Relaxed surfaces of Mg3SeS2O12 (I41/amd)

Miller indices refer to the conventional cell with roughly a = 6.6 Å, c = 17.2 Å. A slab's termination, or an adsorbate's site, needn't be the most stable one. Unless it was free, the lattice is the bulk crystal's, which may come from another functional.

A (100) slab (24 Mg, 96 O, 16 S and 8 Se atoms), relaxed in r2SCAN:
144
Lattice="6.6155 0 0 0 17.4703 0 0 0 26.7556" pbc="T T F"
O 0 5.571 7.047
O 3.308 16.266 7.047
O 3.308 5.058 7.221
O 0 16.78 7.221
O 3.308 10.734 7.296
O 0 11.104 7.296
O 2.064 1.042 8.148
O 4.552 1.042 8.148
O 1.244 3.326 8.148
O 5.372 3.326 8.148
Se 0 4.413 8.185
Se 3.308 17.425 8.185
S 3.308 5.934 8.379
O 2.152 6.874 8.426
O 4.464 6.874 8.426
O 1.157 9.224 8.415
O 5.459 9.224 8.415
S 0 10.172 8.411
S 3.308 11.666 8.411
O 2.151 12.614 8.415
O 4.464 12.614 8.415
O 1.156 14.964 8.426
O 5.459 14.964 8.426
S 0 15.904 8.379
Mg 0 1.266 8.462
Mg 3.308 3.102 8.462
Mg 0 7.247 8.547
Mg 3.308 14.59 8.547
Mg 3.308 8.883 8.642
Mg 0 12.955 8.642
O 3.308 4.994 9.564
O 0 5.334 9.569
O 3.308 10.802 9.639
O 0 11.036 9.639
O 3.308 16.504 9.569
O 0 16.844 9.564
O 0 1.997 10.44
O 3.308 2.371 10.44
O 0 7.665 10.566
O 3.308 8.246 10.632
O 0 13.592 10.632
O 3.308 14.173 10.566
O 2.139 0.562 11.629
O 4.477 0.562 11.629
S 3.308 1.475 11.62
S 0 2.893 11.62
O 1.169 3.806 11.629
O 5.447 3.806 11.629
Mg 0 5.753 11.627
Mg 3.308 16.085 11.627
Mg 3.308 4.41 11.671
O 2.141 6.381 11.734
O 4.474 6.381 11.734
O 1.167 15.457 11.734
O 5.449 15.457 11.734
Mg 0 17.427 11.671
S 3.308 7.287 11.767
Se 0 8.728 11.816
O 1.255 9.775 11.798
O 5.361 9.775 11.798
Mg 3.308 10.196 11.792
Mg 0 11.642 11.792
O 2.053 12.063 11.798
O 4.562 12.063 11.798
Se 3.308 13.11 11.816
S 0 14.551 11.767
O 0 1.97 12.778
O 3.308 2.398 12.778
O 3.308 8.176 12.953
O 0 13.662 12.953
O 0 7.721 13.088
O 3.308 14.116 13.088
O 0 5.381 13.668
O 3.308 16.457 13.668
O 3.308 4.926 13.803
O 0 16.911 13.803
O 3.308 10.705 13.978
O 0 11.133 13.978
Se 0 4.375 14.939
Se 3.308 17.463 14.939
O 2.053 1.04 14.957
O 4.562 1.04 14.957
Mg 0 1.46 14.964
Mg 3.308 2.907 14.964
O 1.255 3.328 14.957
O 5.361 3.328 14.957
S 3.308 5.816 14.988
O 2.141 6.722 15.022
O 4.474 6.722 15.022
O 1.167 15.116 15.022
O 5.449 15.116 15.022
S 0 16.022 14.988
Mg 0 7.35 15.129
Mg 3.308 8.692 15.085
O 1.169 9.297 15.127
O 5.447 9.297 15.127
S 0 10.21 15.136
S 3.308 11.628 15.136
O 2.139 12.541 15.127
O 4.477 12.541 15.127
Mg 0 13.146 15.085
Mg 3.308 14.488 15.129
O 3.308 4.857 16.123
O 0 16.981 16.123
O 0 5.438 16.189
O 3.308 16.4 16.189
O 3.308 10.732 16.315
O 0 11.106 16.315
O 0 2.066 17.117
O 3.308 2.301 17.117
O 0 7.769 17.186
O 3.308 8.108 17.191
O 0 13.729 17.191
O 3.308 14.069 17.186
Mg 0 0.148 18.113
Mg 3.308 4.22 18.113
Mg 0 5.855 18.208
Mg 3.308 15.983 18.208
O 2.151 0.488 18.341
O 4.464 0.488 18.341
S 3.308 1.437 18.345
S 0 2.931 18.345
O 1.157 3.879 18.341
O 5.459 3.879 18.341
O 2.152 6.229 18.33
O 4.464 6.229 18.33
Mg 3.308 10.001 18.293
Mg 0 11.837 18.293
O 1.156 15.609 18.33
O 5.459 15.609 18.33
S 3.308 7.169 18.376
S 0 14.669 18.376
Se 0 8.69 18.57
O 1.244 9.777 18.607
O 5.372 9.777 18.607
O 2.064 12.061 18.607
O 4.552 12.061 18.607
Se 3.308 13.148 18.57
O 0 1.999 19.459
O 3.308 2.369 19.459
O 3.308 8.045 19.534
O 0 13.793 19.534
O 0 7.531 19.709
O 3.308 14.307 19.709

A (101) slab (12 Mg, 48 O, 8 S and 4 Se atoms), relaxed in r2SCAN with the first 26 atoms held:
72
Lattice="6.6155 0 0 -3.3077 9.3405 0 0 0 26.9343" pbc="T T F"
O 0 1.441 11.392
O 3.308 8.062 11.407
O 3.308 1.818 11.535
Mg 0 5.417 11.652
O 2.142 5.938 11.849
O 4.473 5.938 11.849
S 3.308 6.791 12.172
Se 0 8.169 12.694
O -1.256 9.144 13.063
O 1.256 9.144 13.063
Mg 0 0.162 13.199
O 3.308 3.846 13.347
O 0 4.333 13.435
O 0 6.749 13.499
O 3.308 7.237 13.588
Mg 3.308 1.58 13.736
O 1.256 1.938 13.871
O 5.359 1.938 13.871
Se 0 2.913 14.24
S 3.308 4.291 14.762
O 2.142 5.144 15.085
O 4.473 5.144 15.085
Mg 0 5.665 15.282
O 3.308 9.264 15.399
O 3.308 0.301 15.542
O 3.308 3.02 15.528
O 3.308 6.435 7.141
O 0 6.664 7.21
O -1.332 4.289 7.499
O 1.332 4.289 7.499
Mg 3.308 4.317 7.906
Se 0 5.166 7.879
S 3.308 6.922 8.506
O -2.147 7.809 8.835
O 2.147 7.809 8.835
Mg 0 7.722 9.074
O 0 2.367 9.25
O 3.308 2.793 9.38
O 3.308 5.702 9.376
O 0 5.642 9.496
O 2.141 0.651 9.709
O 4.475 0.651 9.709
Mg 0 0.125 9.785
S 3.308 1.465 10.083
S 0 2.747 10.653
O -1.168 3.583 11.048
O 1.168 3.583 11.048
O 0 7.639 11.139
Mg 3.308 4.046 11.268
Mg 3.308 7.036 15.666
O 0 3.443 15.796
O -1.168 7.499 15.886
O 1.168 7.499 15.886
S 0 8.335 16.281
S 0 0.277 16.851
Mg 3.308 1.617 17.149
O 1.167 1.09 17.225
O 5.448 1.09 17.225
O 0 5.44 17.438
O 3.308 5.38 17.558
O 3.308 8.29 17.554
O 0 8.715 17.684
Mg 0 3.36 17.861
O 2.147 3.273 18.099
O 4.468 3.273 18.099
S 3.308 4.16 18.428
Mg 3.308 6.765 19.028
Se 0 5.916 19.055
O -1.332 6.793 19.435
O 1.332 6.793 19.435
O 0 4.418 19.724
O 3.308 4.647 19.794

A (103) slab (18 Mg, 72 O, 12 S and 6 Se atoms), relaxed in r2SCAN with the first 36 atoms held:
108
Lattice="6.6155 0 0 -3.3077 13.2202 0 0 0 26.3865" pbc="T T F"
Mg 3.308 12.082 11.531
Mg 3.308 3.289 11.554
Mg 0 7.716 11.577
O 2.052 7.969 11.864
O 4.564 7.969 11.864
O -1.166 12.45 11.949
O 1.166 12.45 11.949
O 1.166 3.656 11.971
O 5.449 3.656 11.971
O 0 1.06 12.127
O 3.308 5.473 12.271
O 0 9.9 12.293
O 3.308 1.314 12.552
O 0 5.74 12.575
Se 3.308 8.658 12.647
O 3.308 10.289 12.599
S 0 13.052 12.633
S 0 4.263 12.66
Se 0 0.806 13.74
S 3.308 5.201 13.726
O 3.308 3.723 13.812
O 0 8.149 13.834
S 0 9.631 13.753
O 3.308 12.395 13.787
O 0 3.99 14.115
O 0 12.784 14.093
O 3.308 8.403 14.259
O 2.142 5.808 14.415
O 4.474 5.808 14.415
O -1.166 10.234 14.438
O 1.166 10.234 14.438
O 1.256 1.495 14.522
O 5.359 1.495 14.522
Mg 3.308 1.748 14.81
Mg 0 6.175 14.832
Mg 3.308 10.602 14.855
O 0 2.174 6.817
O -1.962 13.089 6.934
O 1.962 13.089 6.934
Mg 0 4.045 7.297
O 2.107 4.431 7.337
O 4.508 4.431 7.337
Se 0 0.652 7.449
O -1.208 8.798 7.501
O 1.208 8.798 7.501
Mg 0 12.864 7.474
Mg 3.308 8.473 7.633
O 0 6.098 7.702
O 3.308 6.498 7.831
O 3.308 10.6 7.934
O 0 10.885 7.857
O 3.308 1.748 8.003
S 3.308 4.995 7.954
S 0 9.408 8.076
O 0 0.757 9.102
Se 0 5.83 9.297
S 3.308 1.489 9.435
O 0 4.156 9.37
O 3.308 4.763 9.444
S 3.308 10.421 9.375
O 0 13.211 9.542
O 3.308 8.949 9.614
O 0 9.254 9.578
O 2.149 2.099 10.146
O 4.466 2.099 10.146
O -1.243 6.526 10.116
O 1.243 6.526 10.116
O -2.149 11.075 10.053
O 2.149 11.075 10.053
Mg 0 2.347 10.452
Mg 3.308 6.61 10.475
Mg 0 11.171 10.476
Mg 0 2.854 15.911
Mg 3.308 7.117 15.935
Mg 0 11.513 15.911
O -1.159 7.364 16.24
O 1.159 7.364 16.24
O 2.065 2.937 16.27
O 4.551 2.937 16.27
O -2.149 11.608 16.333
O 2.149 11.608 16.333
O 3.308 0.21 16.809
O 0 0.515 16.773
O 0 9.473 16.845
O 0 4.701 16.943
O 3.308 5.308 17.017
S 0 7.974 16.952
S 3.308 12.262 17.012
Se 3.308 3.634 17.09
O 3.308 8.707 17.285
S 3.308 0.056 18.31
S 0 4.469 18.432
O 0 7.716 18.383
O 0 11.799 18.529
O 3.308 12.084 18.453
O 0 2.966 18.556
O 3.308 3.365 18.685
Mg 0 0.99 18.753
O 2.1 0.666 18.885
O 4.516 0.666 18.885
Se 3.308 8.812 18.937
Mg 0 9.819 18.912
O -1.201 5.033 19.05
O 1.201 5.033 19.05
Mg 3.308 5.418 19.089
O -1.962 9.595 19.452
O 1.962 9.595 19.452
O 3.308 7.29 19.569

A (110) slab (18 Mg, 72 O, 12 S and 6 Se atoms), relaxed in r2SCAN:
108
Lattice="9.3557 0 0 -4.6779 8.7352 0 0 0 27.7912" pbc="T T F"
O 8.687 1.238 6.988
O -4.009 7.497 6.988
O 5.537 1.912 7.243
O 4.045 3.899 7.2
O 0.633 4.836 7.2
O -0.86 6.823 7.243
Se 0 0 7.839
S 4.766 2.897 8.003
S -0.088 5.839 8.003
Mg -0.052 2.959 8.18
Mg 4.73 5.776 8.18
Mg 4.678 0 8.375
O 1.039 0.904 8.771
O 3.843 2.018 8.826
O 0.835 6.717 8.826
O 3.639 7.832 8.771
O 5.616 3.785 8.896
O -0.938 4.951 8.896
O 1.451 3.307 9.491
O 3.226 5.429 9.491
O 7.908 2.285 9.573
O -3.23 6.45 9.573
O 6.166 0.549 9.661
O -1.488 8.186 9.661
Mg 2.33 1.44 10.332
Mg 2.348 7.296 10.332
S 7.057 1.446 10.437
Mg -2.339 4.368 10.412
Se 2.339 4.368 10.368
S -2.379 7.289 10.437
O 6.276 2.403 11.247
O -1.598 6.332 11.247
O 7.856 0.512 11.258
O 3.234 3.332 11.251
O 1.444 5.403 11.251
O -3.179 8.223 11.258
O 3.815 1.067 11.824
O 0.863 7.668 11.824
O 0.83 2.001 11.897
O -0.804 3.838 11.898
O 5.481 4.897 11.898
O 3.848 6.734 11.897
Mg 0 0 12.744
Se 4.678 0 12.716
S 0.013 2.913 12.725
Mg 4.677 2.935 12.721
Mg 0.001 5.8 12.721
S 4.664 5.822 12.725
O 0.843 3.828 13.548
O 3.835 4.907 13.548
O 5.583 1.03 13.604
O -0.818 2.012 13.551
O 5.496 6.723 13.551
O -0.905 7.705 13.604
O 1.496 0.54 14.243
O 3.157 2.356 14.24
O 6.112 3.338 14.187
O -1.434 5.397 14.187
O 1.52 6.38 14.24
O 3.182 8.196 14.243
Mg 2.339 4.368 15.047
Mg 7.018 1.432 15.07
S 2.326 1.454 15.067
Se -2.339 4.368 15.075
Mg -2.34 7.303 15.07
S 2.352 7.281 15.067
O 3.143 0.529 15.893
O 1.509 2.366 15.894
O 3.169 6.369 15.894
O 1.535 8.206 15.893
O -1.476 3.301 15.967
O 6.154 5.434 15.967
O 8.46 1.035 16.54
O 5.419 1.964 16.544
O 3.838 3.856 16.533
O 0.84 4.88 16.533
O -0.741 6.771 16.544
O -3.783 7.7 16.54
Se 0 0 17.423
Mg 4.678 0 17.379
S 4.638 2.921 17.355
S 0.04 5.814 17.355
Mg 0.009 2.928 17.459
Mg 4.669 5.807 17.459
O 5.529 3.819 18.13
O -0.851 4.916 18.13
O 3.787 2.083 18.218
O 0.891 6.653 18.218
O 0.888 1.061 18.3
O 3.79 7.674 18.3
O 6.079 0.583 18.895
O -1.401 8.152 18.895
O 7.851 2.35 18.965
O 1.3 3.464 19.02
O 3.378 5.271 19.02
O -3.174 6.385 18.965
Mg -2.339 4.368 19.416
Mg 2.391 1.409 19.611
Mg 2.287 7.326 19.611
S 6.929 1.471 19.788
S -2.251 7.264 19.788
Se 2.339 4.368 19.952
O 6.157 2.455 20.548
O -1.479 6.28 20.548
O 7.649 0.469 20.592
O -2.972 8.267 20.592
O 3.008 3.129 20.803
O 1.67 5.606 20.803
